Relaxed point defects in Rb3BiBr6 (Pnma)

Each is one defect in a periodic cell, named by the atoms that it adds and removes. Nearby atoms may have rearranged, and its site needn't be the most stable one. Unless it was free, the lattice is the bulk crystal's, which may come from another functional.

One Br vacancy (Bi16Br95Rb48, charge +1), relaxed in r2SCAN+rVV10:
159
Lattice="-13.1658 0 8.3971 -13.1658 0 -8.3971 0 -26.7087 0" pbc="T T T"
Rb -13.051 -17.6 -7.803
Rb -13.003 -22.502 -7.745
Br -14.945 -6.682 -7.201
Br -14.727 -1.824 -6.881
Br -14.709 -11.582 -6.819
Br -12.21 -25.444 -5.981
Br -16.101 -22.109 -5.953
Br -12.313 -14.749 -5.989
Br -11.726 -4.711 -5.991
Br -16.113 -17.887 -5.938
Br -11.778 -8.856 -5.923
Br -12.744 -19.999 -5.377
Rb -15.495 -25.51 -4.762
Rb -15.283 -9.075 -4.774
Rb -15.269 -4.256 -4.762
Rb -15.538 -14.57 -4.735
Br -8.893 -14.976 -4.347
Rb -10.967 -11.961 -4.306
Br -8.83 -24.997 -4.224
Bi -6.59 -13.359 -4.187
Bi -10.98 -6.733 -4.182
Br -17.5 -1.701 -4.167
Bi -6.588 -0.003 -4.199
Bi -15.34 -20.021 -4.138
Br -17.5 -11.658 -4.097
Rb -11.09 -22.431 -3.639
Rb -11.158 -17.515 -3.615
Rb -19.927 -9.153 -3.609
Rb -6.695 -9.174 -3.565
Rb -19.908 -4.203 -3.569
Rb -6.75 -4.209 -3.568
Rb -10.825 -1.168 -3.607
Br -17.969 -20.048 -2.985
Br -4.81 -20.004 -3.035
Br -13.614 -6.653 -3.023
Br -18.183 -24.897 -2.674
Br -5.016 -24.905 -2.672
Br -18.226 -15.108 -2.574
Br -5.176 -15.179 -2.55
Br -14.574 -22.14 -2.426
Br -14.597 -17.849 -2.396
Br -13.937 -11.916 -2.397
Br -10.237 -4.588 -2.437
Br -14.113 -1.273 -2.427
Br -10.327 -8.96 -2.341
Br -21.165 -22.124 -1.776
Br -7.987 -22.115 -1.797
Br -20.768 -12.059 -1.829
Br -7.655 -12.065 -1.787
Br -16.809 -8.758 -1.779
Br -20.708 -1.288 -1.784
Br -7.536 -1.295 -1.775
Br -21.163 -17.858 -1.703
Br -8.022 -17.827 -1.712
Br -3.613 -8.806 -1.747
Br -3.63 -4.574 -1.749
Br -16.813 -4.55 -1.742
Br -11.591 -24.892 -1.521
Br -11.484 -14.925 -1.511
Br -11.387 -20 -1.213
Br -20.177 -6.686 -1.221
Br -6.996 -6.685 -1.23
Rb -4.508 -22.438 -0.567
Rb -17.711 -17.654 -0.563
Rb -4.447 -17.683 -0.56
Rb -13.433 -8.989 -0.611
Rb -13.344 -4.192 -0.637
Rb -17.424 -1.176 -0.566
Rb -4.251 -1.184 -0.562
Rb -17.694 -22.456 -0.54
Rb -4.329 -12.088 -0.454
Rb -17.588 -11.962 -0.388
Br -2.283 -15.027 -0.065
Br -15.241 -14.858 -0.112
Bi -13.166 -26.699 0
Br -15.413 -24.991 0.03
Br -2.234 -24.994 0.024
Bi -21.944 -20.039 -0.016
Bi -8.773 -20.041 -0.042
Bi -0.012 -13.375 -0.001
Bi -13.149 -13.258 0.021
Bi -17.591 -6.653 0.049
Bi -4.397 -6.68 0.041
Br -24.092 -1.748 -0.038
Br -10.925 -1.713 -0.028
Br -24.055 -11.715 0.121
Rb -8.618 -14.888 0.364
Rb -21.976 -14.678 0.436
Rb -21.87 -9.043 0.543
Rb -8.638 -4.253 0.539
Rb -22.083 -25.538 0.564
Rb -8.911 -25.532 0.566
Rb -13.006 -22.487 0.625
Rb -12.941 -17.541 0.626
Rb -8.58 -9.076 0.551
Rb -21.828 -4.291 0.571
Br -19.34 -20.029 1.23
Br -6.171 -20.027 1.206
Br -14.982 -6.624 1.249
Br -14.745 -11.503 1.528
Br -14.739 -1.801 1.52
Br -9.538 -22.154 1.732
Br -5.176 -8.854 1.74
Br -18.332 -8.844 1.735
Br -18.8 -25.426 1.777
Br -5.627 -25.415 1.775
Br -22.701 -22.166 1.754
Br -9.545 -17.96 1.813
Br -22.742 -17.94 1.8
Br -18.696 -14.674 1.835
Br -5.53 -14.686 1.846
Br -18.38 -4.559 1.778
Br -5.178 -4.569 1.769
Br -11.682 -8.93 2.342
Br -12.219 -25.414 2.424
Br -16.102 -22.129 2.442
Br -16.069 -17.835 2.365
Br -12.227 -14.563 2.395
Br -11.737 -4.609 2.392
Br -8.195 -11.663 2.533
Br -21.1 -11.532 2.527
Br -21.331 -1.81 2.675
Br -8.151 -1.808 2.67
Br -12.741 -20.015 2.987
Br -8.341 -6.679 2.984
Br -21.527 -6.737 3.053
Rb -15.503 -25.528 3.626
Rb -19.585 -22.509 3.564
Rb -6.426 -22.5 3.566
Rb -19.662 -17.567 3.59
Rb -6.411 -17.6 3.622
Rb -15.279 -9.073 3.653
Rb -15.21 -4.221 3.678
Rb -15.443 -14.684 3.97
Br -8.82 -15.093 4.117
Bi -10.97 -6.721 4.109
Bi -6.584 -26.704 4.195
Br -8.833 -24.996 4.162
Bi -15.352 -19.992 4.199
Bi -6.593 -13.366 4.191
Br -17.507 -1.713 4.233
Br -17.452 -11.721 4.324
Rb -11.098 -22.45 4.749
Rb -11.057 -17.664 4.809
Rb -10.781 -12.172 4.824
Rb -10.828 -1.19 4.763
Br -13.564 -6.708 5.372
Br -14.566 -17.825 5.891
Br -10.222 -8.849 5.931
Br -10.225 -4.636 5.924
Br -14.588 -22.044 5.988
Br -14.05 -12.021 5.996
Br -14.113 -1.301 5.967
Br -11.606 -15.149 6.84
Br -11.598 -24.906 6.871
Br -11.396 -20.05 7.214
Rb -13.299 -9.139 7.786
Rb -13.323 -4.232 7.752
Bi -13.162 -0.012 8.392

One Br vacancy (Bi16Br95Rb48, charge -1), loosely relaxed in r2SCAN+rVV10:
159
Lattice="-13.1658 0 8.3971 -13.1658 0 -8.3971 0 -26.7087 0" pbc="T T T"
Rb -13.028 -22.499 -7.791
Rb -13.014 -17.556 -7.749
Br -14.937 -6.714 -7.167
Br -14.754 -11.521 -6.918
Br -14.704 -1.844 -6.87
Br -12.222 -25.439 -5.987
Br -16.112 -22.189 -5.981
Br -16.131 -17.941 -5.989
Br -12.19 -14.624 -5.973
Br -11.722 -8.775 -5.999
Br -11.744 -4.569 -5.944
Br -12.741 -20.035 -5.415
Rb -15.255 -4.29 -4.76
Rb -15.487 -25.489 -4.732
Rb -15.133 -9.183 -4.671
Rb -15.378 -14.546 -4.562
Br -8.79 -15.098 -4.293
Br -8.853 -25.027 -4.226
Bi -15.348 -20.034 -4.191
Bi -19.736 -13.377 -4.198
Bi -6.604 -13.337 -4.159
Br -17.475 -11.673 -4.211
Bi -10.975 -6.7 -4.229
Br -17.489 -1.688 -4.168
Bi -6.589 -0.009 -4.196
Rb -11.078 -22.38 -3.596
Rb -11.123 -17.556 -3.623
Rb -10.812 -12.212 -3.589
Rb -19.886 -9.185 -3.564
Rb -19.889 -4.228 -3.576
Rb -6.714 -4.234 -3.568
Rb -10.835 -1.217 -3.644
Rb -6.774 -9.161 -3.525
Br -17.987 -20.085 -3.059
Br -4.824 -20.05 -2.989
Br -13.576 -6.666 -2.986
Br -18.204 -24.895 -2.671
Br -5.045 -24.909 -2.653
Br -18.217 -15.216 -2.741
Br -4.922 -15.133 -2.732
Br -14.577 -22.177 -2.458
Br -14.591 -17.909 -2.499
Br -14.006 -11.879 -2.527
Br -10.264 -8.855 -2.41
Br -10.197 -4.563 -2.431
Br -14.108 -1.29 -2.42
Br -21.201 -22.189 -1.766
Br -21.205 -17.966 -1.794
Br -7.994 -17.946 -1.806
Br -3.608 -4.579 -1.754
Br -16.787 -4.54 -1.763
Br -20.692 -1.301 -1.776
Br -7.526 -1.308 -1.773
Br -8.031 -22.186 -1.743
Br -20.603 -12.08 -1.746
Br -7.643 -12.029 -1.651
Br -16.815 -8.778 -1.743
Br -3.635 -8.795 -1.733
Br -11.36 -15.016 -1.582
Br -11.623 -24.884 -1.537
Br -11.431 -19.946 -1.156
Br -20.16 -6.681 -1.212
Br -6.998 -6.688 -1.18
Rb -17.167 -12.29 -0.681
Rb -17.682 -22.432 -0.571
Rb -4.477 -22.438 -0.576
Rb -17.762 -17.721 -0.602
Rb -4.549 -17.584 -0.575
Rb -4.284 -12.203 -0.562
Rb -13.315 -9.15 -0.601
Rb -13.306 -4.211 -0.627
Rb -17.421 -1.222 -0.537
Rb -4.253 -1.244 -0.534
Br -24.087 -11.644 -0.052
Bi -13.167 -26.697 0.002
Br -2.264 -25.058 0.037
Br -15.432 -25.016 0.034
Bi -21.984 -20.048 -0.048
Bi -8.797 -20.007 -0.044
Bi -0.018 -13.356 0.003
Bi -12.777 -13.012 -0.01
Bi -17.561 -6.671 0.05
Br -24.067 -1.721 -0.033
Br -10.904 -1.684 -0.033
Br -15.779 -15.252 0.051
Br -2.253 -15.067 0.121
Bi -4.387 -6.701 0.069
Rb -22.08 -25.495 0.543
Rb -8.917 -25.468 0.533
Rb -13.088 -17.199 0.538
Rb -8.641 -9.18 0.52
Rb -21.768 -9.133 0.538
Rb -13.048 -22.445 0.621
Rb -22.076 -14.515 0.56
Rb -21.824 -4.294 0.562
Rb -8.654 -4.277 0.563
Rb -8.965 -14.476 0.683
Br -19.392 -20.083 1.222
Br -6.172 -20.05 1.177
Br -14.936 -6.658 1.206
Br -14.695 -11.432 1.513
Br -14.713 -1.808 1.536
Br -18.344 -4.5 1.744
Br -18.812 -25.422 1.784
Br -5.649 -25.427 1.774
Br -22.754 -22.186 1.757
Br -9.571 -22.144 1.765
Br -22.713 -17.932 1.759
Br -9.498 -17.894 1.759
Br -5.667 -14.666 1.755
Br -5.154 -8.811 1.786
Br -18.351 -8.721 1.825
Br -5.164 -4.528 1.759
Br -18.853 -14.512 1.85
Br -12.226 -25.398 2.415
Br -16.153 -22.168 2.432
Br -11.669 -8.852 2.394
Br -11.728 -4.564 2.418
Br -16.173 -17.983 2.47
Br -12.068 -14.507 2.48
Br -8.226 -11.565 2.683
Br -21.359 -11.517 2.732
Br -21.31 -1.826 2.672
Br -8.143 -1.819 2.669
Br -12.796 -19.947 2.92
Br -21.52 -6.695 3.013
Br -8.325 -6.708 2.979
Rb -15.484 -14.385 3.323
Rb -6.474 -22.501 3.547
Rb -6.44 -17.588 3.543
Rb -19.549 -17.548 3.547
Rb -19.627 -22.501 3.595
Rb -15.27 -9.084 3.645
Rb -15.238 -4.267 3.643
Rb -15.482 -25.459 3.691
Bi -10.946 -6.716 4.124
Br -8.854 -25.022 4.161
Bi -15.364 -20.031 4.231
Br -17.485 -1.689 4.243
Bi -6.59 -0.003 4.198
Br -8.801 -15.079 4.266
Br -17.542 -11.592 4.267
Rb -11.156 -22.413 4.737
Rb -11.184 -17.545 4.687
Rb -10.833 -1.223 4.749
Rb -10.86 -12.18 4.779
Br -13.556 -6.69 5.372
Br -14.564 -22.262 5.919
Br -10.193 -4.581 5.94
Br -14.609 -17.959 6.014
Br -14.144 -12.09 5.981
Br -10.2 -8.803 5.953
Br -14.101 -1.325 5.97
Br -11.603 -24.919 6.853
Br -11.601 -15.18 6.906
Br -11.428 -20.012 7.174
Rb -13.325 -9.156 7.746
Rb -13.299 -4.256 7.77
Bi -13.159 -0.021 8.391

One Rb vacancy (Bi16Br96Rb47, charge -1), relaxed in r2SCAN+rVV10:
159
Lattice="-13.1658 0 8.3971 -13.1658 0 -8.3971 0 -26.7087 0" pbc="T T T"
Rb -13.059 -17.602 -7.739
Rb -12.944 -22.533 -7.599
Br -14.927 -6.676 -7.192
Br -14.72 -11.529 -6.882
Br -14.762 -1.856 -6.933
Br -12.189 -25.579 -6.03
Br -12.222 -14.631 -6.001
Br -11.741 -8.812 -5.962
Br -11.738 -4.574 -5.991
Br -16.133 -22.158 -5.933
Br -16.166 -17.856 -5.944
Br -12.815 -20.032 -5.335
Rb -15.223 -9.093 -4.751
Rb -15.419 -25.422 -4.668
Rb -15.485 -14.604 -4.727
Rb -15.212 -4.237 -4.743
Bi -6.616 -26.659 -4.201
Br -8.844 -24.988 -4.166
Br -8.844 -15.061 -4.232
Bi -6.591 -13.365 -4.198
Br -17.482 -11.658 -4.169
Bi -10.966 -6.674 -4.247
Br -17.482 -1.682 -4.173
Bi -15.388 -20.022 -4.134
Rb -10.836 -12.168 -3.652
Rb -11.023 -17.776 -3.598
Rb -19.879 -9.134 -3.569
Rb -6.719 -9.142 -3.568
Rb -19.887 -4.196 -3.562
Rb -6.73 -4.186 -3.57
Rb -10.819 -1.146 -3.613
Br -18.062 -20.009 -2.999
Br -4.814 -20.028 -2.999
Br -13.568 -6.67 -2.993
Br -18.2 -24.89 -2.68
Br -4.996 -24.881 -2.693
Br -5.033 -15.168 -2.662
Br -18.201 -15.144 -2.649
Br -10.209 -4.548 -2.453
Br -14.104 -1.315 -2.463
Br -14.608 -17.883 -2.422
Br -14.104 -12.057 -2.438
Br -10.201 -8.801 -2.443
Br -14.791 -22.083 -2.34
Br -21.209 -22.182 -1.768
Br -7.524 -12.063 -1.772
Br -20.682 -12.039 -1.766
Br -16.776 -8.801 -1.755
Br -3.614 -8.8 -1.761
Br -16.79 -4.56 -1.757
Br -3.627 -4.564 -1.758
Br -20.683 -1.278 -1.773
Br -7.515 -1.277 -1.769
Br -11.704 -24.837 -1.691
Br -21.191 -17.864 -1.737
Br -7.957 -17.925 -1.745
Br -11.63 -15.189 -1.581
Br -7.845 -22.268 -1.538
Br -11.335 -20.078 -1.179
Br -20.151 -6.677 -1.201
Br -6.988 -6.673 -1.204
Rb -17.69 -17.649 -0.571
Rb -4.506 -17.64 -0.555
Rb -17.408 -12.16 -0.557
Rb -4.251 -12.15 -0.555
Rb -13.302 -9.143 -0.631
Rb -13.305 -4.178 -0.631
Rb -17.406 -1.173 -0.561
Rb -4.236 -1.144 -0.619
Rb -17.761 -22.444 -0.523
Rb -4.475 -22.425 -0.538
Bi -13.131 -26.635 -0.09
Br -24.071 -1.733 -0.097
Br -15.435 -25.002 -0.004
Bi -21.969 -20.067 -0.017
Bi -8.755 -20.073 -0.017
Br -15.424 -15.055 0.038
Br -2.264 -15.032 0.019
Bi -13.161 -13.379 -0.023
Br -24.064 -11.664 -0.044
Br -10.901 -11.679 -0.047
Bi -17.545 -6.675 0.049
Bi -4.382 -6.676 0.047
Br -10.886 -1.649 -0.048
Br -2.226 -25.007 0.06
Rb -8.917 -25.348 0.402
Rb -12.996 -22.475 0.521
Rb -22.074 -14.619 0.507
Rb -8.918 -14.62 0.52
Rb -8.647 -9.094 0.549
Rb -21.8 -4.244 0.548
Rb -8.637 -4.236 0.537
Rb -22.117 -25.479 0.595
Rb -12.998 -17.611 0.609
Rb -21.81 -9.097 0.553
Br -19.359 -20.029 1.232
Br -14.925 -6.667 1.206
Br -6.139 -20.005 1.257
Br -14.707 -11.551 1.513
Br -14.698 -1.789 1.486
Br -18.84 -25.368 1.777
Br -5.651 -25.424 1.759
Br -22.735 -22.104 1.803
Br -9.553 -22.105 1.842
Br -22.728 -17.91 1.758
Br -9.54 -17.902 1.771
Br -18.808 -14.642 1.781
Br -5.651 -14.618 1.78
Br -18.324 -8.812 1.764
Br -5.158 -8.817 1.761
Br -18.33 -4.563 1.769
Br -5.153 -4.572 1.783
Br -12.21 -25.368 2.347
Br -16.129 -17.923 2.427
Br -12.218 -14.654 2.395
Br -11.736 -8.823 2.425
Br -11.724 -4.559 2.407
Br -16.122 -22.167 2.46
Br -21.312 -11.54 2.679
Br -8.142 -11.521 2.681
Br -21.338 -1.796 2.68
Br -8.141 -1.829 2.684
Br -12.764 -20.049 2.99
Br -21.508 -6.676 2.997
Br -8.338 -6.674 2.987
Rb -15.506 -25.538 3.572
Rb -6.435 -22.487 3.568
Rb -19.606 -17.574 3.572
Rb -6.461 -17.553 3.587
Rb -15.228 -9.104 3.636
Rb -15.212 -4.205 3.644
Rb -19.756 -22.442 3.655
Rb -15.484 -14.604 3.662
Br -8.843 -25.011 4.134
Bi -10.961 -6.677 4.138
Bi -6.583 -26.697 4.18
Bi -15.357 -20.05 4.245
Br -8.854 -15.019 4.171
Bi -6.585 -13.345 4.202
Br -17.492 -11.669 4.228
Br -17.515 -1.702 4.201
Rb -10.837 -12.147 4.745
Rb -10.838 -1.169 4.719
Rb -11.145 -22.452 4.779
Rb -11.072 -17.667 4.779
Br -13.571 -6.68 5.378
Br -14.583 -17.877 5.938
Br -10.197 -4.571 5.938
Br -14.112 -1.33 5.9
Br -14.565 -22.107 6.035
Br -14.104 -12.042 5.954
Br -10.198 -8.793 5.952
Br -11.634 -15.173 6.849
Br -11.612 -24.912 6.872
Br -11.425 -20.052 7.231
Rb -13.312 -4.22 7.741
Rb -13.3 -9.136 7.762
Bi -13.167 -13.355 8.386
Bi -13.17 -0.038 8.37

One Bi vacancy (Bi15Br96Rb48, charge -3), relaxed in r2SCAN+rVV10:
159
Lattice="-13.1658 0 8.3971 -13.1658 0 -8.3971 0 -26.7087 0" pbc="T T T"
Rb -13.1 -22.68 -7.834
Rb -13.093 -17.596 -7.782
Br -14.921 -6.72 -7.222
Br -14.699 -11.533 -6.871
Br -14.581 -1.89 -6.744
Br -16.195 -17.866 -5.977
Br -12.239 -14.659 -5.98
Br -11.711 -4.817 -6.005
Br -16.166 -22.072 -5.944
Br -11.721 -8.978 -5.899
Br -12.284 -24.893 -5.577
Br -12.808 -20.041 -5.428
Rb -15.504 -25.707 -5.2
Rb -11.671 -1.407 -4.988
Rb -15.233 -9.093 -4.774
Rb -15.332 -4.31 -4.778
Rb -15.474 -14.647 -4.67
Bi -15.391 -20.021 -4.158
Br -8.864 -15.016 -4.243
Bi -10.922 -6.771 -4.198
Br -17.572 -1.789 -4.18
Br -17.454 -11.716 -4.147
Br -8.802 -24.987 -4.012
Rb -10.848 -12.12 -3.705
Rb -11.163 -22.488 -3.631
Rb -11.116 -17.679 -3.632
Rb -19.845 -9.12 -3.582
Rb -6.681 -9.138 -3.569
Rb -19.969 -4.168 -3.513
Rb -6.69 -4.165 -3.471
Br -4.869 -24.785 -3.01
Br -18.024 -20.021 -2.997
Br -4.858 -20.007 -3.034
Br -13.563 -6.746 -3.004
Br -18.006 -24.897 -2.843
Br -18.229 -15.178 -2.662
Br -5.047 -15.173 -2.664
Br -14.598 -17.75 -2.518
Br -14.156 -1.198 -2.458
Br -14.081 -12.032 -2.412
Br -10.149 -8.933 -2.402
Br -10.193 -4.709 -2.407
Br -14.664 -21.954 -2.27
Br -8.021 -22.004 -1.855
Br -21.141 -21.991 -1.837
Br -20.67 -12.051 -1.782
Br -7.511 -12.074 -1.776
Br -3.587 -8.856 -1.78
Br -16.759 -8.833 -1.787
Br -3.648 -4.701 -1.779
Br -8.03 -17.787 -1.728
Br -21.178 -17.742 -1.715
Br -16.837 -4.587 -1.724
Br -20.649 -1.215 -1.732
Br -11.64 -15.172 -1.557
Br -7.13 -1.248 -1.594
Br -11.598 -24.751 -1.328
Br -11.437 -20.017 -1.156
Br -20.145 -6.699 -1.18
Br -7 -6.724 -1.182
Rb -13.292 -4.169 -0.764
Rb -3.703 -1.21 -0.756
Rb -4.62 -22.584 -0.574
Rb -17.65 -17.651 -0.605
Rb -4.503 -17.652 -0.591
Rb -13.244 -9.133 -0.594
Rb -17.396 -1.017 -0.563
Rb -17.79 -22.588 -0.524
Rb -17.433 -12.067 -0.486
Rb -4.274 -12.092 -0.484
Br -10.915 -1.735 -0.171
Br -2.341 -24.924 -0.116
Bi -8.797 -20.011 -0.056
Br -24.042 -11.706 -0.058
Bi -21.95 -19.976 -0.042
Br -15.463 -14.983 0.007
Bi -13.166 -13.355 -0.001
Bi 0 -13.354 -0.001
Br -10.869 -11.726 -0.01
Bi -4.381 -6.731 0.04
Bi -13.165 0 -0.001
Br -2.29 -15.003 0.056
Bi -17.535 -6.698 0.053
Br -23.989 -1.783 0.115
Br -15.415 -24.973 0.167
Rb -22.057 -14.618 0.482
Rb -8.898 -14.644 0.483
Rb -8.541 -4.121 0.522
Rb -8.934 -25.691 0.558
Rb -13.09 -17.577 0.591
Rb -21.829 -9.055 0.588
Rb -8.682 -9.057 0.602
Rb -21.712 -4.126 0.572
Rb -22.628 -25.497 0.753
Rb -13.039 -22.539 0.761
Br -19.331 -19.985 1.178
Br -6.187 -20.009 1.176
Br -14.896 -6.691 1.153
Br -14.733 -1.957 1.325
Br -19.202 -25.458 1.59
Br -14.691 -11.538 1.555
Br -5.682 -25.491 1.727
Br -9.495 -22.121 1.721
Br -5.153 -8.966 1.713
Br -18.301 -8.922 1.725
Br -22.683 -22.005 1.778
Br -22.745 -17.852 1.776
Br -9.573 -17.877 1.785
Br -5.662 -14.66 1.779
Br -18.821 -14.636 1.773
Br -5.191 -4.718 1.836
Br -18.31 -4.706 1.853
Br -11.668 -4.755 2.266
Br -16.138 -22 2.406
Br -16.183 -17.777 2.398
Br -12.251 -14.68 2.41
Br -12.174 -25.51 2.455
Br -11.735 -8.957 2.514
Br -21.284 -11.536 2.661
Br -8.103 -11.531 2.66
Br -8.329 -1.811 2.839
Br -12.77 -19.963 3.002
Br -21.474 -6.701 3.032
Br -8.307 -6.688 2.995
Br -21.461 -1.923 3.007
Rb -19.64 -22.543 3.468
Rb -6.363 -22.539 3.51
Rb -19.651 -17.571 3.567
Rb -6.488 -17.59 3.58
Rb -15.216 -9.03 3.628
Rb -15.165 -4.217 3.631
Rb -15.482 -14.591 3.703
Br -17.528 -1.721 4.01
Br -8.878 -14.994 4.143
Br -8.761 -24.917 4.174
Bi -15.41 -19.936 4.195
Bi -19.749 -13.354 4.197
Bi -6.583 -13.355 4.197
Br -17.467 -11.692 4.24
Bi -10.94 -6.686 4.155
Bi -19.748 0 4.197
Bi -6.584 0 4.196
Rb -10.857 -12.064 4.669
Rb -10.999 -22.396 4.776
Rb -11.101 -17.614 4.77
Rb -14.659 -25.298 4.986
Rb -10.828 -0.999 5.199
Br -13.524 -6.667 5.425
Br -14.046 -1.812 5.577
Br -14.612 -17.728 5.895
Br -10.166 -4.634 5.94
Br -14.622 -21.889 6.004
Br -14.092 -12.051 5.979
Br -10.138 -8.842 5.975
Br -11.752 -24.816 6.742
Br -11.632 -15.175 6.869
Br -11.41 -19.988 7.219
Rb -13.239 -9.113 7.778
Rb -13.232 -4.025 7.833

One Bi vacancy (Bi15Br96Rb48, charge -2, atomic moments summing to 0.7 μB), relaxed in r2SCAN+rVV10:
159
Lattice="-13.1658 0 8.3971 -13.1658 0 -8.3971 0 -26.7087 0" pbc="T T T"
Rb -13.074 -22.451 -7.716
Rb -13.05 -17.568 -7.745
Br -14.7 -11.528 -6.874
Br -14.586 -1.797 -6.764
Br -12.223 -14.637 -5.975
Br -11.734 -4.748 -6.026
Br -16.117 -22.163 -5.921
Br -16.166 -17.894 -5.933
Br -11.737 -8.908 -5.941
Br -12.288 -24.848 -5.644
Br -12.795 -19.985 -5.341
Rb -15.477 -25.664 -5.118
Rb -11.666 -1.378 -5.004
Rb -15.328 -4.294 -4.853
Rb -15.257 -9.048 -4.812
Rb -15.485 -14.591 -4.724
Bi -19.72 -26.69 -4.199
Br -8.844 -15.039 -4.21
Br -17.472 -11.684 -4.176
Bi -10.938 -6.737 -4.225
Br -17.556 -1.745 -4.2
Bi -15.396 -20.033 -4.099
Bi -6.62 -0.015 -4.144
Br -8.847 -25.021 -3.981
Rb -10.848 -12.128 -3.689
Rb -11.163 -22.473 -3.603
Rb -11.051 -17.675 -3.58
Rb -19.872 -9.122 -3.592
Rb -6.708 -9.134 -3.592
Rb -19.948 -4.177 -3.574
Rb -6.694 -4.19 -3.542
Br -18.026 -20.051 -2.952
Br -4.838 -20.036 -2.959
Br -13.573 -6.702 -3.035
Br -17.998 -24.908 -2.785
Br -4.927 -24.865 -2.773
Br -18.195 -15.168 -2.664
Br -5.029 -15.164 -2.662
Br -14.616 -17.855 -2.434
Br -14.101 -12.064 -2.415
Br -10.18 -8.886 -2.436
Br -10.197 -4.654 -2.447
Br -14.154 -1.142 -2.443
Br -14.658 -22.025 -2.266
Br -20.673 -12.054 -1.79
Br -7.511 -12.062 -1.786
Br -16.78 -8.814 -1.795
Br -3.608 -8.845 -1.798
Br -3.659 -4.688 -1.849
Br -16.818 -4.569 -1.795
Br -20.62 -1.201 -1.791
Br -7.987 -22.155 -1.685
Br -21.205 -22.108 -1.745
Br -7.994 -17.904 -1.725
Br -21.154 -17.82 -1.72
Br -7.141 -1.324 -1.597
Br -11.634 -15.187 -1.523
Br -11.615 -24.718 -1.321
Br -20.159 -6.672 -1.21
Br -7.017 -6.709 -1.213
Br -11.401 -20.043 -1.119
Rb -13.281 -4.157 -0.769
Rb -3.71 -1.284 -0.809
Rb -17.682 -17.632 -0.552
Rb -13.283 -9.127 -0.636
Br -1.826 -25.094 -0.463
Rb -17.766 -22.596 -0.473
Rb -4.475 -22.558 -0.521
Rb -4.516 -17.625 -0.544
Rb -17.419 -12.104 -0.532
Rb -4.262 -12.103 -0.516
Rb -17.391 -1.083 -0.516
Br -10.887 -1.683 -0.193
Br -24.054 -11.683 -0.064
Bi -13.127 -26.694 -0.002
Bi -8.771 -20.059 0.014
Bi -21.931 -19.995 -0.011
Br -15.436 -15.026 0.035
Bi -13.168 -13.354 0.006
Br -10.892 -11.696 -0.042
Bi -17.548 -6.663 0.014
Bi -4.397 -6.718 0.001
Br -2.27 -15.02 0.062
Br -23.967 -1.679 0.055
Br -15.425 -25.011 0.339
Rb -8.869 -25.598 0.499
Rb -22.07 -14.586 0.523
Rb -8.91 -14.595 0.531
Rb -21.771 -4.136 0.546
Rb -8.568 -4.139 0.51
Rb -21.828 -9.057 0.567
Rb -8.682 -9.07 0.573
Rb -13.047 -17.587 0.651
Rb -22.576 -25.45 0.806
Rb -13.05 -22.507 0.773
Br -14.909 -6.66 1.12
Br -1.76 -6.675 1.112
Br -6.148 -20.053 1.219
Br -19.328 -20.031 1.222
Br -14.675 -1.923 1.373
Br -14.709 -11.53 1.536
Br -19.144 -25.408 1.702
Br -5.584 -25.378 1.698
Br -5.164 -8.905 1.71
Br -18.311 -8.833 1.731
Br -22.697 -22.014 1.837
Br -22.721 -17.868 1.786
Br -9.54 -17.885 1.787
Br -18.818 -14.658 1.774
Br -5.651 -14.667 1.777
Br -18.322 -4.596 1.755
Br -5.188 -4.64 1.754
Br -9.528 -22.107 1.865
Br -11.677 -4.692 2.28
Br -16.158 -17.829 2.441
Br -12.229 -14.655 2.424
Br -12.099 -25.49 2.461
Br -16.148 -22.077 2.495
Br -11.748 -8.896 2.468
Br -8.119 -11.55 2.649
Br -21.295 -11.549 2.651
Br -8.259 -1.753 2.764
Br -21.435 -1.872 2.938
Br -21.492 -6.676 2.997
Br -8.316 -6.678 2.964
Br -12.757 -20.007 3.067
Rb -19.646 -22.541 3.599
Rb -6.417 -22.534 3.587
Rb -19.612 -17.579 3.594
Rb -6.452 -17.588 3.588
Rb -15.222 -9.007 3.605
Rb -15.162 -4.234 3.61
Rb -15.484 -14.572 3.679
Br -17.518 -1.662 3.968
Rb -15.137 -25.577 4.084
Bi -10.947 -6.676 4.131
Br -8.85 -15.025 4.173
Bi -19.742 -13.353 4.194
Bi -6.577 -13.356 4.195
Br -17.478 -11.672 4.209
Br -8.822 -24.966 4.32
Bi -15.396 -19.963 4.254
Rb -10.845 -12.095 4.7
Rb -11.06 -17.638 4.792
Rb -11.174 -22.554 4.866
Rb -10.845 -1.104 5.075
Br -13.517 -6.639 5.422
Br -14.077 -1.741 5.523
Br -10.15 -8.825 5.943
Br -10.158 -4.59 5.909
Br -14.61 -21.972 6.011
Br -14.6 -17.802 5.964
Br -14.101 -12.062 5.975
Br -12.323 -25.031 6.864
Br -11.62 -15.179 6.875
Br -11.394 -20.012 7.233
Rb -13.261 -9.111 7.75
Rb -13.22 -3.96 7.797
Bi -13.161 -13.348 8.393
